Relaxed crystal structures

TiNb4In (Cmmm), relaxed in PBEsol:
{"group": "Cmmm", "cell": {"a": 4.569, "b": 13.687, "c": 3.395}, "sites": [["Ti", "2a", 0, 0, 0], ["Nb", "4i", 0, 0.3242, 0], ["Nb", "4j", 0, 0.1617, 0.5], ["In", "2c", 0.5, 0, 0.5]]}

Zr2TcIn (Fm-3m), relaxed in r2SCAN:
{"group": "Fm-3m", "cell": {"a": 6.819}, "sites": [["In", "4a", 0, 0, 0], ["Tc", "4b", 0.5, 0.5, 0.5], ["Zr", "8c", 0.25, 0.25, 0.25]]}
